Relaxed structures: Fm-3m BaF2(111) on P4/nmm BiOF(001)

5 cells of BaF2(111) on 6 of BiOF(001), with [1-21] along [100]; the film is strained by +2.8% and −1.1% in the plane and −0.6% along its normal. The learned potential PET-MAD placed the film on the substrate, for up to three pairs of terminations. DFT then relaxed up to 6 Å on each side of the interface, with the rest of the substrate held and the rest of the film rigid, and the same atoms of each slab alone.

The interface (30 Ba, 36 Bi, 96 F and 36 O atoms), relaxed in r2SCAN+rVV10:
198
Lattice="-7.4578 0 0 -3.7289 -11.1867 0 0 0 51.2" pbc="T T F"
F -9.186 -11.014 6.684
F -5.457 -11.014 6.684
F -9.186 -7.285 6.684
F -5.457 -7.285 6.684
F -5.457 -3.556 6.684
F -1.728 -3.556 6.684
Bi -7.56 -9.441 7.508
Bi -3.831 -9.441 7.508
Bi -7.56 -5.712 7.508
Bi -3.831 -5.712 7.508
Bi -7.56 -1.983 7.508
Bi -3.831 -1.983 7.508
O -9.342 -9.34 8.817
O -5.614 -9.34 8.817
O -7.473 -7.48 8.816
O -3.744 -7.48 8.816
O -5.614 -5.611 8.817
O -1.885 -5.611 8.817
O -7.473 -3.751 8.816
O -3.744 -3.751 8.816
O -5.614 -1.882 8.817
O -1.885 -1.882 8.817
O -3.744 -0.022 8.816
O -0.016 -0.022 8.816
Bi -9.367 -7.518 10.104
Bi -5.639 -7.518 10.104
Bi -5.639 -3.789 10.104
Bi -1.91 -3.789 10.104
Bi -5.639 -0.06 10.104
Bi -1.91 -0.06 10.104
F -7.409 -9.249 10.978
F -3.68 -9.249 10.978
F -7.409 -5.52 10.978
F -3.68 -5.52 10.978
F -7.409 -1.791 10.978
F -3.68 -1.791 10.978
F -9.322 -7.458 12.858
F -5.593 -7.458 12.858
F -5.593 -3.729 12.858
F -1.864 -3.729 12.858
F -5.593 0 12.858
F -1.864 0 12.858
Bi -7.458 -9.322 13.707
Bi -3.729 -9.322 13.707
Bi -7.458 -5.593 13.707
Bi -3.729 -5.593 13.707
Bi -7.458 -1.864 13.707
Bi -3.729 -1.864 13.707
O -9.322 -9.322 15.005
O -5.593 -9.322 15.005
O -7.458 -7.458 15.005
O -3.729 -7.458 15.005
O -5.593 -5.593 15.005
O -1.864 -5.593 15.005
O -7.458 -3.729 15.005
O -3.729 -3.729 15.005
O -5.593 -1.864 15.005
O -1.864 -1.864 15.005
O -3.729 0 15.005
O 0 0 15.005
Bi -9.322 -7.458 16.302
Bi -5.593 -7.458 16.302
Bi -5.593 -3.729 16.302
Bi -1.864 -3.729 16.302
Bi -5.593 0 16.302
Bi -1.864 0 16.302
F -7.458 -9.322 17.152
F -3.729 -9.322 17.152
F -7.458 -5.593 17.152
F -3.729 -5.593 17.152
F -7.458 -1.864 17.152
F -3.729 -1.864 17.152
F -9.211 -7.361 19.037
F -5.622 -7.379 19.047
F -5.628 -0.059 19.036
F -1.786 -0.041 19.043
F -1.932 -3.766 19.058
F -5.509 -3.731 19.052
Bi -7.464 -9.313 19.901
Bi -3.713 -9.347 19.906
Bi -7.48 -5.621 19.89
Bi -3.728 -5.586 19.895
Bi -3.751 -1.89 19.895
Bi -7.45 -1.834 19.896
O -9.307 -9.319 21.098
O -3.761 -11.172 21.202
O -5.583 -9.324 21.247
O -3.758 -7.488 21.196
O -7.404 -7.45 21.177
O -5.588 -5.577 21.24
O -1.867 -5.594 21.182
O -3.735 -3.751 21.219
O -7.473 -3.7 21.209
O -5.596 -1.871 21.154
O -1.859 -1.883 21.237
O -3.672 -0.009 21.158
Bi -5.592 -7.439 22.437
Bi -1.893 -0.024 22.426
Bi -1.862 -3.769 22.465
Bi -5.627 -3.699 22.482
Bi -9.346 -7.501 22.556
Bi -5.58 0 22.582
F -7.635 -9.341 23.312
F -7.526 -5.379 23.346
F -3.866 -1.902 23.324
F -3.268 -9.328 23.403
F -3.592 -5.957 23.399
F -7.217 -1.574 23.404
F -9.03 -7.088 25.134
F -5.31 -0.211 25.132
F -5.355 -9.221 25.181
F -5.332 -4.644 25.15
F -1.623 -2.629 25.15
Ba -7.79 -9.236 26.027
Ba -4.068 -6.989 25.981
Ba -7.796 -4.784 26.008
Ba -4.071 -2.494 26.003
Ba -0.346 -0.292 25.964
F -10.33 -9.24 26.896
F -6.566 -6.979 26.881
F -2.859 -4.782 26.882
F -6.596 -2.497 26.882
F -2.836 -0.297 26.875
F -4.048 -6.992 28.632
F -0.322 -0.288 28.617
F -7.774 -9.235 28.677
F -7.776 -4.763 28.657
F -4.049 -2.515 28.654
Ba -10.29 -9.234 29.523
Ba -6.552 -6.995 29.532
Ba -2.829 -4.759 29.525
Ba -6.559 -2.518 29.523
Ba -2.822 -0.285 29.53
F -5.335 -9.233 30.406
F -9.064 -6.996 30.406
F -5.335 -4.759 30.406
F -1.606 -2.521 30.406
F -5.335 -0.284 30.406
F -10.268 -9.232 32.192
F -6.54 -6.994 32.192
F -2.811 -4.757 32.192
F -6.54 -2.519 32.192
F -2.811 -0.282 32.192
Ba -5.316 -9.232 33.066
Ba -9.045 -6.995 33.066
Ba -5.316 -4.758 33.066
Ba -1.587 -2.52 33.066
Ba -5.316 -0.283 33.066
F -7.821 -9.233 33.938
F -4.092 -6.996 33.938
F -7.821 -4.759 33.938
F -4.092 -2.521 33.938
F -0.363 -0.284 33.938
F -5.297 -9.232 35.724
F -9.025 -6.994 35.724
F -5.297 -4.757 35.724
F -1.568 -2.519 35.724
F -5.297 -0.282 35.724
Ba -7.802 -9.232 36.598
Ba -4.073 -6.995 36.598
Ba -7.802 -4.758 36.598
Ba -4.073 -2.52 36.598
Ba -0.344 -0.283 36.598
F -10.307 -9.233 37.471
F -6.578 -6.996 37.471
F -2.849 -4.759 37.471
F -6.578 -2.521 37.471
F -2.849 -0.284 37.471
F -7.783 -9.232 39.257
F -4.054 -6.994 39.257
F -7.783 -4.757 39.257
F -4.054 -2.519 39.257
F -0.325 -0.282 39.257
Ba -10.296 -9.232 40.141
Ba -6.567 -6.995 40.141
Ba -2.838 -4.758 40.141
Ba -6.567 -2.521 40.141
Ba -2.838 -0.283 40.141
F -5.34 -9.231 41.035
F -9.069 -6.994 41.035
F -5.34 -4.756 41.035
F -1.611 -2.519 41.035
F -5.34 -0.282 41.035
F -10.278 -9.233 42.778
F -6.549 -6.996 42.778
F -2.82 -4.759 42.778
F -6.549 -2.521 42.778
F -2.82 -0.284 42.778
Ba -5.324 -9.236 43.669
Ba -9.053 -6.998 43.669
Ba -5.324 -4.761 43.669
Ba -1.596 -2.524 43.669
Ba -5.324 -0.286 43.669
F -7.819 -9.232 44.471
F -4.09 -6.994 44.471
F -7.819 -4.757 44.471
F -4.09 -2.519 44.471
F -0.362 -0.282 44.471

The strained slab of Fm-3m BaF2(111) alone (30 Ba and 60 F atoms), relaxed in r2SCAN+rVV10:
90
Lattice="-7.4578 0 0 -3.7289 -11.1867 0 0 0 33.6" pbc="T T F"
F -5.286 -9.236 7.165
F -9.015 -7 7.163
F -5.287 -4.761 7.16
F -1.556 -2.525 7.164
F -5.287 -0.288 7.164
Ba -7.786 -9.239 7.965
Ba -4.057 -7 7.965
Ba -7.786 -4.765 7.962
Ba -4.059 -2.526 7.965
Ba -0.329 -0.289 7.966
F -10.286 -9.236 8.855
F -6.559 -6.997 8.853
F -2.829 -4.759 8.854
F -6.56 -2.522 8.855
F -2.832 -0.286 8.854
F -7.766 -9.231 10.596
F -4.039 -6.993 10.596
F -7.768 -4.755 10.596
F -4.039 -2.517 10.596
F -0.309 -0.28 10.597
Ba -10.275 -9.229 11.491
Ba -6.545 -6.993 11.491
Ba -2.819 -4.753 11.491
Ba -6.546 -2.516 11.491
Ba -2.818 -0.279 11.492
F -5.326 -9.229 12.375
F -9.055 -6.991 12.375
F -5.326 -4.754 12.375
F -1.597 -2.517 12.375
F -5.326 -0.279 12.375
F -10.259 -9.227 14.16
F -6.53 -6.989 14.16
F -2.801 -4.752 14.16
F -6.53 -2.515 14.16
F -2.801 -0.278 14.16
Ba -5.306 -9.228 15.034
Ba -9.035 -6.99 15.034
Ba -5.306 -4.753 15.034
Ba -1.577 -2.516 15.034
Ba -5.306 -0.278 15.034
F -7.812 -9.229 15.907
F -4.083 -6.991 15.907
F -7.812 -4.754 15.907
F -4.083 -2.517 15.907
F -0.354 -0.279 15.907
F -5.287 -9.227 17.693
F -9.016 -6.989 17.693
F -5.287 -4.752 17.693
F -1.558 -2.515 17.693
F -5.287 -0.278 17.693
Ba -7.792 -9.228 18.567
Ba -4.063 -6.99 18.567
Ba -7.792 -4.753 18.567
Ba -4.063 -2.516 18.567
Ba -0.334 -0.278 18.567
F -10.297 -9.229 19.44
F -6.569 -6.991 19.44
F -2.84 -4.754 19.44
F -6.569 -2.517 19.44
F -2.84 -0.279 19.44
F -7.773 -9.227 21.225
F -4.044 -6.989 21.225
F -7.773 -4.752 21.225
F -4.044 -2.515 21.225
F -0.315 -0.278 21.225
Ba -10.287 -9.228 22.11
Ba -6.558 -6.991 22.11
Ba -2.829 -4.753 22.11
Ba -6.558 -2.516 22.11
Ba -2.829 -0.279 22.11
F -5.331 -9.226 23.004
F -9.059 -6.989 23.004
F -5.33 -4.752 23.004
F -1.602 -2.514 23.004
F -5.33 -0.277 23.004
F -10.268 -9.229 24.747
F -6.54 -6.991 24.747
F -2.811 -4.754 24.747
F -6.54 -2.517 24.747
F -2.811 -0.279 24.747
Ba -5.315 -9.231 25.637
Ba -9.044 -6.994 25.637
Ba -5.315 -4.756 25.637
Ba -1.586 -2.519 25.637
Ba -5.315 -0.282 25.637
F -7.81 -9.227 26.44
F -4.081 -6.989 26.44
F -7.81 -4.752 26.44
F -4.081 -2.515 26.44
F -0.352 -0.277 26.44
